Relaxed structures: amorphous Hf70Mg30 oxide

A learned potential made each cell by melting and quenching, and DFT then relaxed it at 0 K.

A cell of the glass, with its volume free (Hf26Mg11O63), relaxed in r2SCAN+rVV10:
100
Lattice="10.6679 0 0 0 10.6679 0 0 0 10.6679" pbc="T T T"
O 9.15 5.073 0.025
Mg 1.523 3.612 0.083
O 4.801 7.353 0.183
O 2.175 8.283 0.425
Mg 9.675 1.662 0.527
O 5.335 4.458 0.465
O 4.562 9.931 0.629
O 2.075 0.127 0.798
Hf 7.441 4.227 0.757
O 7.188 6.341 0.76
Hf 6.382 0.101 0.89
Hf 0.436 9.542 0.899
O 3.053 2.619 1.13
O 0.612 6.213 1.139
Hf 9.39 6.697 1.371
O 0.454 2.86 1.597
O 8.462 2.811 1.8
Hf 5.25 6.396 1.911
O 10.119 0.399 1.99
Hf 4.579 3.346 2.049
O 9.615 8.582 2.146
Mg 1.803 1.483 2.209
Hf 3.204 9.468 2.165
O 5.834 1.652 2.448
O 3.657 5.199 2.522
O 6.407 4.385 2.686
O 7.117 9.949 2.694
O 1.416 9.066 2.771
O 4.518 8.105 2.889
O 3.325 0.493 3.197
O 9.681 6.194 3.247
O 6.69 6.921 3.215
Hf 10.128 2.802 3.334
Mg 7.348 2.631 3.48
Mg 0.336 7.713 3.537
Hf 9.14 10.11 3.536
O 0.932 1.563 4.026
O 4.071 3.068 4.023
Hf 6.247 8.608 4.137
O 8.822 1.329 4.24
O 0.605 4.238 4.191
Hf 4.915 1.127 4.261
Hf 2.561 4.919 4.269
Mg 7.218 5.43 4.306
O 8.638 3.972 4.422
O 1.434 6.608 4.883
O 10.222 8.969 4.902
O 4.983 9.952 4.96
O 7.801 9.623 5.113
O 4.139 5.565 5.208
O 6.403 2.19 5.252
Hf 10.084 5.564 5.312
O 8.394 6.584 5.386
Hf 1.893 1.373 5.73
O 2.481 3.513 5.868
O 6.315 7.808 5.999
O 3.952 1.354 6.104
Hf 4.631 3.552 6.136
O 6.283 4.789 6.052
Mg 7.765 0.634 6.188
Mg 7.855 3.508 6.211
O 3.61 7.971 6.341
O 2.116 10.074 6.288
Hf 8.698 8.229 6.426
Hf 1.614 8.141 6.474
Hf 5.024 6.508 6.826
O 10.469 7.189 6.81
O 9.471 4.485 6.922
Hf 4.413 9.919 6.971
O 0.765 1.962 7.142
O 6.193 0.163 7.499
O 8.296 2.068 7.522
O 3.633 4.996 7.549
O 9.112 10.09 7.547
Mg 1.717 3.679 7.748
O 5.267 2.97 7.988
Mg 10.113 1.117 8.235
O 8.023 7.802 8.387
O 5.055 8.268 8.378
O 2.052 7.908 8.503
O 5.807 5.731 8.642
O 3.552 10.479 8.739
Hf 6.632 1.721 8.768
Hf 9.398 4.096 8.892
O 0.605 4.98 8.926
O 2.767 2.918 9.244
Hf 4.258 4.332 9.327
Hf 8.768 9.457 9.448
O 10.336 2.577 9.594
O 7.501 3.463 9.6
Hf 6.483 7.292 9.663
Hf 3.614 8.763 9.762
Hf 1.265 6.594 9.969
O 10.372 10.601 9.965
O 7.896 0.693 10.216
Mg 3.371 1.238 10.213
O 2.817 5.409 10.271
O 10.067 8.033 10.336
O 5.42 1.566 10.417
O 7.098 9.05 10.588

A cell of the glass, with its volume free (Hf26Mg11O63), relaxed in r2SCAN+rVV10:
100
Lattice="10.6204 0 0 0 10.6204 0 0 0 10.6204" pbc="T T T"
Hf 0.591 10.029 0.199
O 9.741 5.663 0.317
O 9.226 2.827 0.443
O 6.548 2.856 0.502
O 3.945 3.122 0.513
O 3.902 0.628 0.773
O 1.341 1.486 0.778
O 9.469 0.341 0.932
O 1.609 4.393 0.865
O 6.692 0.368 1.108
O 4.81 5.413 1.1
Mg 7.885 4.227 1.255
O 7.762 8.048 1.332
O 10.534 8.394 1.315
O 5.139 8.232 1.465
Hf 5.341 1.81 1.746
Hf 3.31 4.493 2.028
Hf 0.187 5.406 1.994
O 1.872 9.775 2.122
Hf 10.135 1.904 2.154
Hf 6.593 9.35 2.306
Mg 3.642 8.977 2.359
Hf 2.575 1.027 2.613
O 9.664 3.942 2.617
Mg 5.561 6.434 2.575
O 7.296 5.115 2.865
Mg 8.179 6.881 2.933
O 3.771 2.776 3.027
O 1.935 5.72 3.015
O 4.696 0.119 3.052
O 1.198 2.359 3.225
Hf 0.215 8.879 3.221
O 8.501 1.745 3.293
O 10.062 6.768 3.277
O 6.165 2.587 3.518
O 10.435 0.231 3.6
O 4.307 5.382 3.683
O 6.576 7.642 3.697
O 3.747 8.034 4.102
O 7.061 10.098 4.132
Hf 8.198 3.567 4.245
O 9.207 8.739 4.503
O 2.459 0.297 4.571
Hf 5.038 3.788 4.75
O 1.279 7.989 4.664
Mg 5.678 0.787 4.801
Hf 2.715 6.364 4.832
Hf 8.783 0.303 4.986
Mg 0.835 1.456 4.976
O 9.383 5.002 5.112
O 9.688 2.539 5.389
Hf 10.032 6.957 5.472
O 6.772 4.104 5.645
Hf 6.73 8.328 5.553
Hf 3.257 9.377 5.604
O 7.321 1.479 5.846
O 1.045 5.605 5.91
O 4.723 2.285 6.04
O 5.171 9.784 6.046
O 3.669 4.855 6.101
O 8.12 7.007 6.236
O 10.292 0.169 6.431
O 1.477 2.587 6.45
Hf 10.578 3.999 6.508
O 2.992 7.514 6.629
O 7.856 9.655 6.642
O 5.684 7.024 6.804
O 10.616 8.036 7.096
Mg 3.258 3.017 7.169
Hf 6.583 2.56 7.336
O 2.445 9.955 7.385
Mg 1.184 0.942 7.635
O 9.075 4.99 7.695
Hf 4.017 6.062 7.814
Hf 7.241 6.122 7.922
Mg 6.371 10.13 7.931
O 5.905 4.347 7.995
Hf 9.475 9.626 7.97
Hf 1.669 8.231 8.312
O 5.57 1.285 8.538
O 2.733 1.65 8.706
O 8.149 2.549 8.685
O 0.54 3.625 8.768
O 3.515 4.197 8.861
O 2.527 6.659 8.996
O 10.614 0.371 9.052
O 7.829 7.604 9.069
O 7.95 10.344 9.139
O 5.153 9.271 9.156
O 5.378 6.334 9.304
Hf 3.873 0.084 9.47
Hf 9.31 4.153 9.49
O 10.525 8.551 9.473
O 2.338 9.449 9.919
Hf 2.094 3.057 10.001
O 7.44 4.945 10.009
Hf 5.374 4.358 10.05
Mg 6.074 7.922 10.233
Hf 8.012 1.231 10.378
Mg 9.169 7.595 10.596

A cell of the glass, with its volume free (Hf26Mg11O63), relaxed in r2SCAN+rVV10:
100
Lattice="10.6274 0 0 0 10.6274 0 0 0 10.6274" pbc="T T T"
O 0.207 4.262 0.007
Hf 0.014 10.404 0.048
O 1.339 7.43 0.098
Mg 6.756 4.567 0.428
Hf 8.03 7.861 0.574
O 4.837 4.33 0.66
Mg 9.341 3.106 0.837
O 3.323 1.289 1.176
Hf 0.538 5.871 1.258
Mg 4.327 6.152 1.295
O 9.272 9.463 1.321
O 7.05 6.393 1.416
O 3.666 8.803 1.411
Hf 5.023 10.479 1.367
Hf 3.135 3.422 1.473
O 2.427 5.269 1.507
O 6.752 9.395 1.458
O 0.95 10.311 1.9
O 6.375 1.361 1.95
O 7.705 3.911 1.99
O 9.557 7.114 2.157
O 9.463 1.686 2.256
Hf 8.004 0.154 2.53
O 10.116 4.52 2.506
O 1.59 2.642 2.773
O 1.447 7.253 2.944
O 4.389 3.273 3.024
Hf 8.276 5.632 3.018
Hf 0.01 8.753 2.977
Hf 2.231 0.755 3.1
O 4.373 6.708 3.154
O 4.099 10.445 3.201
Hf 6.396 2.985 3.3
Hf 3.236 8.37 3.36
Hf 10.163 2.816 3.745
O 9.455 10.163 3.861
O 6.613 4.883 4.113
O 1.745 9.597 4.116
O 7.325 7.3 4.223
O 6.906 10.567 4.171
O 8.284 2.56 4.407
Mg 3.338 3.475 4.632
Mg 0.784 6.308 4.645
O 9.46 5.564 4.708
Hf 5.46 6.428 4.781
Mg 4.936 0.565 4.865
O 0.404 1.45 5.048
O 3.088 1.475 4.957
O 1.759 4.642 5.008
O 10.302 8.018 4.976
O 5.765 2.345 5.095
O 4.433 8.615 5.081
Mg 6.602 9.048 5.446
O 4.482 4.863 5.625
Mg 7.424 1.298 5.756
O 2.379 7.16 5.825
Hf 10.043 10 5.759
Hf 8.498 6.835 5.935
Mg 6.227 3.833 6.323
O 8.399 8.902 6.433
O 6.264 7.266 6.537
O 5.956 10.572 6.488
Hf 1.846 1.425 6.583
Hf 2.681 5.334 6.722
Hf 2.958 8.919 6.702
O 1.218 10.052 6.65
O 7.66 5.111 6.825
O 9.075 0.713 6.977
O 2.371 3.331 7.196
O 6.879 2.312 7.522
O 3.426 0.426 7.581
O 9.512 6.675 7.675
O 9.752 3.534 8.016
O 4.203 5.53 8.062
O 4.377 8.612 8.126
O 1.268 5.544 8.249
Hf 5.621 0.656 8.273
O 1.978 8.156 8.308
Mg 8.223 9.363 8.321
Hf 5.602 6.983 8.508
O 1.209 1.6 8.571
Hf 8.557 1.895 8.615
Hf 8.487 5.085 8.649
Hf 0.969 3.641 8.886
Hf 0.295 7.311 8.967
O 4.724 2.228 9.075
O 7.364 0.278 9.182
O 6.563 5.342 9.268
O 9.941 9.113 9.276
Mg 4.5 4.126 9.365
O 7.212 8.018 9.369
Hf 2.983 1.247 9.607
O 8.07 3.466 9.95
Hf 3.188 8.554 9.969
O 4.551 10.358 10.004
O 2.638 3.241 10.079
O 1.914 10.203 10.1
O 9.786 1.458 10.231
O 4.492 7.077 10.249
O 9.412 6.425 10.251

A cell of the glass, with its volume free (Hf26Mg11O63), relaxed in r2SCAN+rVV10:
100
Lattice="10.6876 0 0 0 10.6876 0 0 0 10.6876" pbc="T T T"
O 8.996 9.222 0.017
Hf 4.989 0.317 0.209
O 9.931 0.919 0.43
Hf 9.712 3.998 0.403
Mg 6.978 2.732 0.686
O 5.878 4.405 0.678
Hf 9.598 7.255 0.716
O 1.516 10.427 0.892
O 3.149 4.139 1.124
O 0.088 5.602 1.052
Mg 8.363 10.665 1.313
O 7.669 6.839 1.371
O 6.693 0.99 1.471
O 4.243 1.774 1.53
O 5.332 6.703 1.554
O 2.674 7.523 1.607
O 8.06 3.779 1.899
O 5.047 9.668 1.975
Hf 0.421 1 2.092
O 10.565 3.27 2.117
Hf 3.642 5.847 2.139
Mg 6.517 8.178 2.332
O 10.287 7.422 2.624
Hf 6.771 5.245 2.717
Hf 3.383 2.892 2.915
Mg 3.65 8.702 2.929
O 9.112 1.33 2.992
O 7.617 9.686 2.957
Hf 0.212 5.325 3.078
O 10.533 10.067 3.117
Hf 5.911 0.35 3.299
O 4.843 4.505 3.307
O 2.196 4.75 3.255
O 1.806 1.743 3.412
O 8.92 5.35 3.613
Hf 8.901 3.191 3.728
O 6.674 6.921 3.876
O 3.765 6.906 4.013
O 4.83 1.918 4.066
O 2.335 9.402 4.068
Hf 0.593 8.423 4.157
O 7.047 3.805 4.398
Hf 8.911 10.492 4.418
O 10.644 3.622 4.619
O 0.971 6.473 4.573
O 4.914 9.855 4.739
Mg 8.452 6.962 4.76
O 7.199 0.759 4.877
Hf 2.78 5.51 5.147
O 9.467 8.659 5.106
O 3.048 3.39 5.193
Hf 5.291 3.454 5.331
Hf 1.249 2.203 5.459
O 10.259 0.887 5.619
Mg 5.658 6.923 5.576
Hf 3.288 9.479 5.917
O 4.687 5.241 6.106
O 1.323 8.619 6.235
Mg 5.94 0.272 6.347
O 2.187 0.534 6.356
O 7.49 6.472 6.364
O 5.843 2.272 6.831
O 2.067 5.933 6.915
O 4.321 7.829 6.872
Mg 0.383 10.303 6.93
O 0.827 3.083 7.183
O 6.847 9.416 7.176
O 8.651 3.706 7.467
O 4.375 10.351 7.494
O 10.217 6.132 7.886
Hf 0.899 7.509 7.922
Hf 8.281 5.73 7.958
Mg 3.883 5.913 7.985
O 10.014 9.092 8.147
O 8.359 0.988 8.201
Mg 2.708 0.469 8.359
Hf 10.05 2.376 8.399
Hf 7.048 2.761 8.373
Mg 1.512 4.574 8.378
Hf 5.324 8.727 8.494
O 0.566 0.759 8.598
Hf 8.122 9.654 8.657
O 3.44 4.136 8.758
O 6.557 4.759 8.762
O 1.909 9.265 8.793
O 7.234 7.553 8.984
O 2.182 6.504 9.21
O 4.722 6.959 9.536
O 0.345 3.567 9.684
O 6.473 10.081 9.781
O 3.437 1.365 9.868
O 5.839 2.126 9.881
O 8.442 2.879 9.965
O 4.109 9.376 10.077
Hf 0.233 10.069 10.095
O 8.698 5.675 10.174
Hf 4.09 3.196 10.299
Hf 6.433 6.15 10.405
O 0.527 8.006 10.385
Hf 2.649 8.027 10.359

A cell of the glass, with its volume free (Hf26Mg11O63), relaxed in r2SCAN+rVV10:
100
Lattice="10.7019 0 0 0 10.7019 0 0 0 10.7019" pbc="T T T"
O 6.833 8.001 0.147
O 4.099 9.474 0.217
Mg 4.606 2.969 0.306
O 9.712 9.307 0.662
O 4.424 6.978 0.818
O 2.671 2.525 0.9
O 6.766 10.563 1.147
Hf 3.138 0.388 1.161
O 9.885 6.834 1.313
O 1.663 6.469 1.386
O 1.206 10.449 1.449
Hf 5.577 8.748 1.479
Hf 0.705 8.349 1.572
O 8.601 3.889 1.673
O 6.283 5.58 1.857
O 5.73 2.528 1.997
O 0.527 3.957 2.151
Hf 3.265 6.541 2.511
Hf 9.986 5.379 2.606
O 4.701 10.307 2.577
Hf 6.922 3.955 2.767
Hf 6.346 0.834 2.931
O 3.503 4.465 2.872
O 7.357 8.317 2.895
O 2.422 8.435 2.863
Hf 1.923 2.934 3.031
O 2.78 1.117 3.058
O 4.875 7.765 3.262
O 8.263 0.226 3.494
Mg 6.535 6.699 3.549
O 10.633 8.979 3.488
Mg 1.189 10.678 3.542
O 0.278 1.721 3.807
O 8.288 5.385 3.799
Hf 8.716 9.091 4.022
O 0.237 6.269 4.072
O 7.257 2.436 4.197
O 6.009 5.008 4.488
Hf 4.171 9.402 4.485
O 2.838 6.345 4.589
Mg 1.386 8.057 4.589
O 5.555 0.245 4.78
Hf 9.262 1.499 4.818
Hf 4.068 4.645 4.902
O 1.994 3.717 4.961
O 2.294 9.807 5.125
O 4.333 2.743 5.573
O 9.387 3.264 5.674
Hf 7.912 4.715 5.721
O 10.209 10.616 5.748
Hf 1.084 5.541 5.79
O 8.035 8.77 5.855
O 5.071 8.43 5.958
Hf 6.012 1.683 6.226
O 9.662 5.649 6.448
O 1.144 7.432 6.449
O 7.938 0.847 6.458
O 6.708 3.48 6.721
Mg 1.393 0.056 6.756
O 3.513 4.937 6.775
Hf 2.634 2.947 6.948
O 7.146 6.153 6.986
O 3.23 0.925 7.144
O 1.086 4.345 7.343
Hf 8.945 9.944 7.294
Mg 10.226 3.265 7.426
Hf 6.223 7.983 7.503
O 0.926 1.892 7.78
O 0.198 9.716 8.136
O 5.769 1.481 8.201
Hf 8.862 6.145 8.233
O 8.215 8.14 8.338
O 3.082 9.04 8.308
Hf 1.375 7.947 8.354
O 8.752 3.942 8.515
Mg 3.896 5.228 8.633
O 5.871 9.723 8.612
Mg 6.698 3.32 8.662
Hf 3.993 0.083 8.775
O 3.131 3.297 8.896
O 5.182 6.889 8.852
O 10.442 6.906 9.141
O 2.459 6.438 9.213
O 8.686 10.699 9.189
O 5.392 4.35 9.828
Hf 6.835 0.44 9.909
O 2.152 0.549 9.876
Hf 1.537 2.559 9.863
Mg 3.649 7.875 9.912
O 0.311 4.151 10.091
O 8.068 5.738 10.121
O 7.453 2.32 10.219
Hf 0.05 10.429 10.165
Mg 0.956 5.917 10.372
O 1.325 8.631 10.358
O 4.716 1.108 10.465
O 10.364 1.731 10.479
Hf 9.156 3.384 10.491
Hf 6.136 6.085 10.602
Mg 8.751 7.766 10.655

A cell of the glass, with its volume free (Hf26Mg12O64), relaxed in r2SCAN+rVV10:
102
Lattice="10.6774 0 0 0 10.6774 0 0 0 10.6774" pbc="T T T"
Mg 6.921 8.16 0.001
Mg 9.571 6.875 0.08
Mg 3.167 9.755 0.244
O 4.925 8.169 0.342
O 8.891 8.83 0.266
O 8.715 3.512 0.4
Hf 7.066 4.771 0.405
O 2.894 5.812 0.364
Hf 1.944 1.96 0.459
O 0.367 5.68 0.631
O 5.787 2.942 0.818
Hf 9.205 1.545 0.876
O 4.635 0.098 1.121
O 7.468 0.631 1.209
Hf 4.191 4.279 1.168
O 2.188 8.277 1.3
O 2.038 0.303 1.611
O 0.5 2.839 1.828
O 5.696 5.524 1.769
O 10.134 0.028 1.923
O 3.243 2.6 1.993
O 6.922 8.416 1.966
O 8.165 5.541 2.072
Hf 1.66 6.47 2.054
Hf 8.775 9.116 2.377
Mg 5.132 9.235 2.355
Hf 9.536 4.16 2.541
O 10.437 7.927 2.46
O 2.984 5.044 2.699
Hf 1.287 9.484 2.721
Mg 3.695 0.835 2.797
O 8.729 2.285 2.783
Hf 6.584 6.714 3.212
Mg 7.07 1.256 3.251
O 0.409 5.184 3.352
Hf 1.973 3.4 3.463
O 4.883 7.737 3.645
O 5.432 0.22 3.67
O 3.072 9.825 3.673
Mg 9.996 1.076 3.792
O 1.775 7.571 3.943
O 8.279 7.774 4.026
O 8.292 10.452 3.967
O 0.297 10.157 4.385
O 0.54 2.424 4.507
O 8.892 4.22 4.539
Mg 10.5 7.038 4.476
O 3.338 2.009 4.581
O 6.314 5.473 4.75
O 6.435 2.329 4.939
Hf 3.389 8.317 5.007
O 2.088 4.296 5.277
Hf 5.004 0.971 5.472
Mg 10.638 4.126 5.451
Hf 8.053 9.21 5.619
Hf 7.336 3.921 5.748
O 6.33 8.187 5.944
O 3.803 6.618 6.067
O 9.833 8.214 6.05
O 0.131 5.929 6.225
Hf 2.236 2.593 6.381
O 4.263 9.814 6.41
Hf 0.353 9.964 6.368
O 6.659 0.077 6.515
O 1.759 0.672 6.643
Hf 5.709 6.333 6.552
O 1.93 8.67 6.632
Mg 2.183 5.681 6.667
O 7.744 5.703 6.917
O 5.522 4.324 7.04
O 9.165 10.608 6.954
O 0.315 2.958 7.068
O 4.011 1.8 7.221
O 8.23 2.939 7.283
Hf 9.387 6.61 7.485
O 8.012 8.442 7.811
Hf 5.966 9.306 7.816
Mg 7.611 1.187 7.854
O 2.687 3.998 7.851
Hf 2.95 10.427 8.034
O 5.389 7.386 8.321
Hf 4.602 3.429 8.53
Mg 1.319 8.064 8.493
O 0.535 9.9 8.493
Hf 9.799 3.063 8.562
O 2.18 6.341 8.594
O 10.185 5.033 8.749
O 6.137 2.179 8.96
O 10.179 7.655 9.036
Hf 9.253 9.601 9.032
O 4.8 10.488 8.976
O 2.955 8.721 9.237
O 7.15 10.163 9.372
O 9.162 1.165 9.501
O 2.517 0.722 9.725
Hf 1.48 4.84 9.719
Hf 4.003 7.028 9.769
O 0.627 2.909 9.911
O 5.151 5.022 9.886
O 7.725 6.382 10.183
O 3.131 3.415 10.256
Hf 5.937 0.897 10.532
